Relaxed structures from a DFT study of interstitial Zn at the Ga core of the 90° Shockley partial in GaAs (F-43m)

They can include metastable forms and reference structures, such as a clean host or a free molecule. Learned potentials proposed many of the starting structures, and made any amorphous part.

The defect in the dipole's cell (As288Ga288Zn), relaxed in r2SCAN:
577
Lattice="19.6274 -19.6999 0.0151 21.968 19.6999 -0.0305 0 0 16.0337" pbc="T T T"
As 15.678 -13.53 0.014
Ga 17.998 -12.706 0.012
As 10.988 -10.244 0.033
As 17.967 -10.248 0.011
As 24.878 -10.241 0.002
Ga 20.285 -9.434 0.007
As 20.323 -6.976 0.01
As 27.201 -6.995 0.002
Ga 22.64 -6.157 0.005
Ga 29.503 -6.205 0.021
Ga 8.597 -6.15 0.048
As 36.223 -3.797 -0.01
As 8.511 -3.681 0.018
As 15.832 -3.693 0.004
As 22.766 -3.696 0.003
As 29.561 -3.748 0.015
Ga 3.795 -2.876 0.011
Ga 18.187 -2.876 0.003
Ga 25.084 -2.867 -0.005
As 3.397 -0.427 0.045
As 18.553 -0.43 -0.002
Ga 1.068 0.415 0.004
Ga 7.853 0.419 0.041
As 35.444 2.827 0.006
As 21.151 2.869 -0.003
Ga 23.479 3.706 -0.005
Ga 37.754 3.714 -0.011
Ga 16.664 3.758 0
As 30.606 6.106 0.035
As 16.718 6.191 0.006
As 23.585 6.16 -0.001
Ga 19.012 6.992 0
Ga 25.914 6.973 0.005
Ga 32.942 6.973 0.004
As 12.132 9.408 -0.012
As 19.024 9.437 0.004
As 25.946 9.433 0.001
Ga 14.429 10.202 0.027
Ga 21.32 10.262 -0.004
Ga 28.272 10.256 0.017
As 21.274 12.716 -0.008
As 28.236 12.721 -0.007
Ga 16.685 13.461 -0.008
Ga 23.576 13.536 -0.011
As 23.46 15.992 -0.022
Ga 18.844 16.797 -0.019
Ga 30.59 3.623 0.088
As 14.401 12.641 0.07
Ga 31.87 -3.018 0.218
Ga 13.991 0.629 0.25
As 32.427 -0.629 0.726
Ga 11.76 0.661 1.271
As 34.72 -0.618 1.744
As 12.255 -3.582 1.837
Ga 24.333 0.423 1.934
As 10.986 2.936 1.899
Ga 8.699 7.005 1.944
As 16.977 -16.818 2.013
Ga 19.28 -15.983 2.015
As 19.166 -13.532 2.013
As 26.042 -13.515 1.992
Ga 14.472 -12.73 2.018
Ga 21.47 -12.712 2.01
As 14.46 -10.253 2.012
As 21.437 -10.259 2.009
As 28.304 -10.264 1.99
Ga 30.613 -9.514 2.003
Ga 9.805 -9.367 2.035
Ga 16.793 -9.428 2.017
Ga 23.739 -9.437 2.008
As 30.604 -7.086 2.01
As 16.831 -6.961 2.022
As 23.769 -6.985 2.007
As 9.836 -6.902 2.024
Ga 19.166 -6.159 2.014
Ga 26.073 -6.179 2.003
Zn 12.167 -6.061 1.952
As 5.002 -3.681 2.027
As 19.307 -3.696 2.018
As 26.167 -3.721 2
Ga 35.102 -3.037 2.01
Ga 21.642 -2.863 2.003
Ga 28.47 -2.935 2.015
Ga 14.662 -2.807 1.977
As 28.793 -0.478 1.951
As 21.981 -0.415 1.986
Ga 17.541 0.417 2.031
Ga 39.263 0.43 1.972
Ga 4.52 0.456 2.035
As 4.21 2.899 1.994
As 17.733 2.874 2.006
As 24.641 2.869 1.989
Ga 34.156 3.581 2.011
Ga 6.48 3.743 1.964
Ga 20.035 3.701 2.005
Ga 27.011 3.667 2
Ga 13.229 3.833 1.967
As 27.088 6.133 2.003
As 34.103 6.079 1.998
As 13.277 6.247 2.002
As 20.134 6.155 2.005
Ga 29.434 6.941 2.044
Ga 15.583 6.988 2.011
Ga 22.441 6.986 2.005
As 15.582 9.421 2.027
As 22.471 9.443 2.003
As 29.46 9.421 2.018
Ga 17.872 10.24 2.01
Ga 24.785 10.265 2.004
As 17.828 12.686 2.009
As 24.751 12.726 1.998
Ga 20.113 13.521 1.998
Ga 27.071 13.553 2.003
As 19.998 15.974 1.985
Ga 22.276 16.814 1.982
As 21.948 19.272 1.984
Ga 32.888 -6.306 2.117
Ga 7.337 -2.842 2.069
As 15.259 -0.401 2.058
As 31.71 2.772 2.14
As 32.852 -3.876 2.241
As 6.891 -0.345 2.182
Ga 9.606 -0.987 2.385
Ga 31.035 0.398 2.456
As 11.898 -0.361 3.704
Ga 11.267 -2.82 3.928
As 38.068 -0.432 3.915
Ga 27.649 0.404 3.905
Ga 35.687 0.416 3.881
Ga 9.861 3.803 3.924
As 9.847 6.231 3.941
As 20.43 -16.825 4.019
Ga 22.715 -15.985 4.027
As 15.675 -13.542 4.016
As 22.613 -13.539 4.017
Ga 17.996 -12.715 4.016
Ga 24.906 -12.724 4.009
As 10.988 -10.256 4.024
As 17.969 -10.258 4.014
As 24.864 -10.279 4.009
Ga 27.159 -9.483 3.999
Ga 13.314 -9.361 4.02
Ga 20.286 -9.441 4.013
As 20.327 -6.984 4.011
As 27.158 -7.05 4.007
As 13.318 -6.897 3.971
Ga 29.466 -6.338 4.013
Ga 22.638 -6.158 4.009
Ga 8.661 -6.073 4.016
Ga 15.656 -6.132 4.035
As 29.459 -3.923 4.003
As 36.232 -3.771 4.034
As 15.777 -3.653 4.022
As 22.762 -3.702 4.005
Ga 3.772 -2.882 4.022
Ga 18.157 -2.857 4.017
Ga 25.075 -2.879 4
As 3.416 -0.427 4.021
As 25.352 -0.426 3.975
Ga 1.104 0.419 4.003
Ga 20.887 0.417 4.025
As 28.152 2.827 4.027
As 14.315 2.911 3.962
As 21.163 2.869 4.006
As 35.414 2.858 3.998
As 7.585 2.978 3.984
Ga 16.614 3.703 4.007
Ga 23.492 3.7 3.998
Ga 37.752 3.703 3.979
As 16.693 6.151 4.015
As 23.597 6.16 4.003
Ga 12.138 7.015 4.005
Ga 18.992 6.967 4.009
Ga 25.926 6.981 4.004
Ga 32.944 6.957 4.01
As 12.128 9.441 4.011
As 19.013 9.416 4.01
As 25.963 9.448 4.005
Ga 14.438 10.191 4.04
Ga 21.31 10.25 4.008
Ga 28.294 10.286 4.011
As 21.267 12.704 4.003
As 28.282 12.767 4.008
Ga 16.685 13.479 4.021
Ga 23.568 13.528 4
As 23.445 15.982 3.989
Ga 18.845 16.816 3.982
As 8.694 -3.552 4.062
As 18.543 -0.412 4.079
Ga 14.195 0.458 4.061
Ga 30.573 3.614 4.135
As 30.6 6.098 4.075
As 14.419 12.62 4.081
Ga 31.668 -3.046 4.245
Ga 8.065 0.584 4.271
As 31.155 -0.642 4.772
Ga 10.372 0.589 5.343
As 28.853 -0.626 5.764
As 34.774 -0.482 5.93
Ga 39.238 0.419 5.931
As 10.94 2.928 5.904
As 16.955 -16.826 6.018
Ga 19.266 -15.996 6.022
As 19.158 -13.542 6.023
As 26.046 -13.514 6.021
Ga 14.512 -12.703 6.025
Ga 21.464 -12.721 6.023
As 21.43 -10.267 6.02
As 28.308 -10.265 6.002
As 14.488 -10.242 6.011
Ga 30.608 -9.487 6.032
Ga 9.826 -9.401 6.031
Ga 16.816 -9.424 6.02
Ga 23.731 -9.448 6.012
As 30.602 -7.058 6.04
As 16.863 -6.965 6.014
As 23.756 -6.998 6.014
As 9.838 -6.915 6.034
Ga 19.191 -6.157 6.018
Ga 26.059 -6.208 6.012
Ga 12.207 -6.098 6.001
As 26.128 -3.761 6.012
As 4.987 -3.707 6.018
As 19.319 -3.7 6.009
As 12.257 -3.595 6.038
Ga 28.425 -3.03 5.987
Ga 21.654 -2.868 6.011
Ga 35.075 -2.945 6.02
Ga 7.3 -2.842 6.026
As 21.998 -0.421 6.022
Ga 4.478 0.414 6.04
Ga 24.314 0.435 6.001
As 4.234 2.875 6.007
As 17.71 2.865 6.017
As 24.626 2.88 6.011
Ga 6.5 3.745 6.015
Ga 13.239 3.715 5.979
Ga 20.026 3.687 6.009
Ga 26.981 3.697 6.004
Ga 34.235 3.693 6.04
As 20.128 6.146 6.013
As 13.257 6.163 5.994
As 27.08 6.157 6.017
As 34.156 6.153 6.013
Ga 8.708 6.997 5.964
Ga 15.558 6.957 6.021
Ga 22.439 6.974 6.008
As 15.573 9.398 6.041
As 22.468 9.432 6.01
As 29.46 9.447 6.025
Ga 17.868 10.218 6.015
Ga 24.783 10.252 6.009
As 17.835 12.664 6.013
As 24.742 12.711 6.005
Ga 20.112 13.525 6.005
Ga 27.057 13.535 6.003
As 19.998 15.983 5.992
Ga 22.28 16.821 5.993
As 21.959 19.28 5.97
Ga 32.896 -6.294 6.095
Ga 14.665 -2.792 6.054
As 6.762 -0.42 6.086
Ga 17.362 0.417 6.081
Ga 29.424 6.972 6.051
As 32.864 -3.861 6.175
As 14.973 -0.338 6.215
As 31.909 2.823 6.154
Ga 32.549 0.442 6.462
As 10.196 -0.403 7.639
Ga 10.819 -2.795 7.919
As 25.514 -0.425 7.941
Ga 27.904 0.416 7.9
Ga 35.925 0.391 7.886
Ga 9.87 3.768 7.931
As 20.431 -16.828 8.025
Ga 22.722 -15.999 8.024
As 15.682 -13.536 8.031
As 22.624 -13.543 8.022
Ga 18.001 -12.71 8.031
Ga 24.906 -12.687 8.014
As 10.986 -10.256 8.044
As 17.972 -10.252 8.028
As 24.879 -10.243 8.016
Ga 13.323 -9.423 8.02
Ga 20.29 -9.435 8.026
Ga 27.181 -9.442 8.006
As 13.361 -6.952 8.007
As 20.33 -6.977 8.027
As 27.201 -6.995 8.017
Ga 22.645 -6.157 8.022
Ga 29.503 -6.205 8.037
Ga 8.604 -6.134 8.034
Ga 15.709 -6.149 8.021
As 36.223 -3.798 8.007
As 8.505 -3.674 8.044
As 15.841 -3.689 8.018
As 22.767 -3.696 8.019
As 29.56 -3.748 8.031
Ga 3.805 -2.87 8.034
Ga 18.199 -2.875 8.022
Ga 25.085 -2.867 8.012
As 18.555 -0.43 8.028
As 38.218 -0.44 7.968
Ga 1.106 0.414 8.033
Ga 20.871 0.419 8.007
As 35.444 2.826 8.023
As 7.629 2.873 7.998
As 21.151 2.869 8.017
As 28.19 2.855 7.985
As 14.367 2.999 8.012
Ga 23.48 3.707 8.014
Ga 37.756 3.709 8.008
Ga 16.651 3.75 8.019
As 9.842 6.201 7.962
As 16.714 6.184 8.025
As 23.587 6.161 8.018
Ga 12.138 6.978 7.996
Ga 19.008 6.989 8.017
Ga 25.916 6.975 8.022
Ga 32.944 6.958 8.02
As 12.132 9.408 8.006
As 19.023 9.435 8.022
As 25.949 9.435 8.019
Ga 14.428 10.202 8.045
Ga 21.32 10.262 8.014
Ga 28.276 10.257 8.029
As 21.275 12.717 8.011
As 28.247 12.722 8.014
Ga 16.684 13.461 8.01
Ga 23.578 13.54 8.01
As 23.467 15.996 7.998
Ga 18.844 16.796 7.999
As 3.452 -0.418 8.081
Ga 7.909 0.395 8.071
Ga 30.59 3.621 8.105
As 30.605 6.105 8.051
As 14.401 12.64 8.087
Ga 31.869 -3.019 8.234
Ga 13.905 0.616 8.288
As 32.426 -0.629 8.742
Ga 11.654 0.603 9.312
As 34.717 -0.619 9.76
As 12.244 -3.575 9.877
As 10.974 2.924 9.911
As 16.983 -16.82 10.029
Ga 19.287 -15.987 10.031
As 19.172 -13.536 10.03
As 26.045 -13.511 10.005
Ga 14.475 -12.746 10.036
Ga 21.477 -12.717 10.025
As 14.47 -10.267 10.032
As 21.442 -10.263 10.025
As 28.305 -10.262 10.006
Ga 30.613 -9.512 10.02
Ga 16.804 -9.436 10.034
Ga 23.743 -9.438 10.023
As 30.603 -7.085 10.027
As 16.846 -6.968 10.04
As 23.774 -6.986 10.023
As 9.832 -6.902 10.041
Ga 19.181 -6.157 10.032
Ga 26.076 -6.179 10.02
Ga 12.185 -6.062 9.97
As 5.022 -3.675 10.045
As 19.313 -3.696 10.038
As 26.168 -3.722 10.017
Ga 35.101 -3.038 10.026
Ga 21.649 -2.863 10.022
Ga 28.47 -2.935 10.032
Ga 14.689 -2.816 9.999
As 28.793 -0.478 9.968
As 21.986 -0.414 10.005
Ga 24.337 0.424 9.952
Ga 39.27 0.429 9.986
As 4.236 2.868 10.014
As 17.723 2.866 10.023
As 24.644 2.871 10.007
Ga 34.157 3.576 10.028
Ga 6.489 3.749 9.976
Ga 20.026 3.697 10.022
Ga 27.015 3.67 10.017
Ga 13.215 3.819 9.987
As 27.093 6.138 10.02
As 34.103 6.073 10.016
As 13.272 6.236 10.02
As 20.131 6.152 10.022
Ga 8.702 7.007 9.962
Ga 15.576 6.982 10.029
Ga 22.439 6.985 10.022
As 15.58 9.417 10.044
As 22.472 9.443 10.02
As 29.466 9.431 10.035
Ga 17.87 10.238 10.027
Ga 24.788 10.268 10.021
As 17.827 12.685 10.026
As 24.76 12.729 10.015
Ga 20.111 13.521 10.015
Ga 27.081 13.562 10.022
As 20 15.975 10.002
Ga 22.28 16.814 9.999
As 21.957 19.27 9.997
Ga 9.824 -9.393 10.052
Ga 32.887 -6.306 10.134
Ga 7.347 -2.806 10.088
As 15.22 -0.404 10.079
Ga 4.643 0.419 10.074
Ga 17.51 0.409 10.051
Ga 29.441 6.945 10.061
As 7.027 -0.35 10.211
As 31.71 2.771 10.158
As 32.851 -3.875 10.258
Ga 31.035 0.397 10.473
As 11.761 -0.367 11.648
Ga 11.197 -2.761 11.94
As 38.066 -0.433 11.925
Ga 27.651 0.405 11.923
Ga 35.686 0.415 11.896
Ga 9.86 3.801 11.937
As 20.437 -16.826 12.035
Ga 22.728 -15.996 12.035
As 15.679 -13.548 12.033
As 22.618 -13.546 12.031
Ga 18 -12.719 12.031
Ga 24.908 -12.724 12.023
As 17.974 -10.261 12.032
As 24.866 -10.279 12.026
Ga 27.16 -9.483 12.016
Ga 13.312 -9.389 12.029
Ga 20.291 -9.442 12.027
As 20.334 -6.986 12.028
As 27.159 -7.05 12.025
As 13.326 -6.9 12.005
Ga 29.466 -6.337 12.03
Ga 22.645 -6.16 12.025
Ga 15.684 -6.119 12.042
As 29.459 -3.922 12.02
As 36.231 -3.772 12.05
As 22.765 -3.703 12.023
As 15.783 -3.649 12.05
Ga 3.782 -2.883 12.036
Ga 18.165 -2.855 12.038
Ga 25.077 -2.879 12.018
As 3.438 -0.426 12.026
As 25.355 -0.426 11.993
Ga 1.12 0.42 12.008
Ga 20.884 0.418 12.04
As 28.154 2.828 12.044
As 14.292 2.869 11.972
As 21.162 2.869 12.021
As 35.415 2.856 12.015
As 7.574 2.996 12.007
Ga 16.588 3.683 12.02
Ga 23.493 3.702 12.014
Ga 37.754 3.697 11.994
As 16.684 6.137 12.03
As 9.847 6.231 11.958
As 23.6 6.163 12.019
Ga 32.945 6.947 12.03
Ga 12.137 7.015 12.02
Ga 18.984 6.959 12.024
Ga 25.93 6.987 12.021
As 12.128 9.441 12.028
As 19.01 9.411 12.025
As 25.972 9.456 12.021
Ga 21.308 10.248 12.024
Ga 28.305 10.298 12.033
As 21.267 12.703 12.018
As 28.307 12.782 12.021
Ga 16.684 13.478 12.037
Ga 23.568 13.528 12.014
As 23.451 15.983 12.005
Ga 18.844 16.815 11.998
As 10.986 -10.262 12.051
Ga 8.682 -6.016 12.059
As 8.701 -3.503 12.055
As 18.537 -0.411 12.09
Ga 14.059 0.397 12.061
As 30.6 6.099 12.094
Ga 14.437 10.191 12.056
As 14.419 12.619 12.097
Ga 30.573 3.614 12.152
Ga 31.668 -3.046 12.262
Ga 8.048 0.604 12.3
As 31.156 -0.642 12.79
Ga 10.299 0.62 13.312
As 28.854 -0.626 13.782
As 34.775 -0.482 13.945
Ga 39.234 0.419 13.939
As 10.946 2.926 13.921
As 16.954 -16.826 14.033
Ga 19.265 -15.995 14.034
As 19.158 -13.541 14.039
As 26.043 -13.503 14.042
Ga 14.512 -12.702 14.035
Ga 21.464 -12.719 14.033
As 21.43 -10.266 14.036
As 28.309 -10.265 14.021
As 14.489 -10.241 14.026
Ga 30.608 -9.486 14.048
Ga 16.816 -9.423 14.033
Ga 23.732 -9.448 14.029
As 16.863 -6.964 14.03
As 23.756 -6.999 14.033
Ga 19.191 -6.157 14.03
Ga 26.059 -6.208 14.03
As 26.129 -3.762 14.03
As 4.993 -3.707 14.034
As 19.32 -3.701 14.029
As 12.234 -3.575 14.027
Ga 28.426 -3.03 14.005
Ga 21.654 -2.869 14.028
Ga 35.075 -2.945 14.037
Ga 7.307 -2.836 14.039
As 21.998 -0.422 14.035
Ga 24.314 0.436 14.016
As 4.229 2.878 14.03
As 17.706 2.864 14.028
As 24.626 2.881 14.027
Ga 13.239 3.715 13.981
Ga 20.023 3.686 14.022
Ga 26.981 3.699 14.021
Ga 6.491 3.759 14.031
As 20.127 6.145 14.027
As 13.259 6.162 14.008
As 27.081 6.159 14.033
As 34.157 6.154 14.033
Ga 8.709 6.996 13.981
Ga 15.558 6.958 14.035
Ga 22.438 6.974 14.023
As 22.468 9.431 14.025
As 29.461 9.45 14.045
Ga 17.868 10.218 14.03
Ga 24.783 10.252 14.024
As 17.835 12.663 14.028
As 24.743 12.711 14.016
Ga 20.112 13.525 14.02
Ga 27.06 13.536 14.017
As 19.997 15.982 14.006
Ga 22.278 16.82 14.005
As 21.953 19.279 13.968
Ga 9.826 -9.393 14.059
As 30.602 -7.057 14.058
As 9.835 -6.904 14.061
Ga 32.896 -6.294 14.111
Ga 12.2 -6.078 14.051
Ga 14.645 -2.799 14.082
As 6.735 -0.42 14.099
Ga 4.455 0.416 14.065
Ga 17.348 0.417 14.086
Ga 34.235 3.694 14.058
Ga 29.425 6.975 14.071
As 15.573 9.398 14.057
As 32.864 -3.861 14.192
As 14.957 -0.345 14.197
As 31.91 2.823 14.172
Ga 32.55 0.442 14.479
As 10.2 -0.368 15.682
Ga 27.903 0.417 15.917
Ga 35.926 0.392 15.902
Ga 9.877 3.766 15.943
As 20.42 -16.825 16.041
Ga 22.705 -15.983 16.033
As 22.616 -13.531 16.037
Ga 24.902 -12.684 16.035
Ga 13.324 -9.385 16.025
Ga 27.181 -9.443 16.024
As 13.348 -6.935 16.034
Ga 15.678 -6.16 16.028
Ga 10.837 -2.788 15.952
As 25.512 -0.425 15.957
As 38.22 -0.439 15.982
Ga 20.869 0.419 16.017
As 7.624 2.891 16.017
As 28.189 2.855 16.002
As 14.378 3.019 16.021
As 9.842 6.199 15.981
Ga 12.139 6.979 16.009
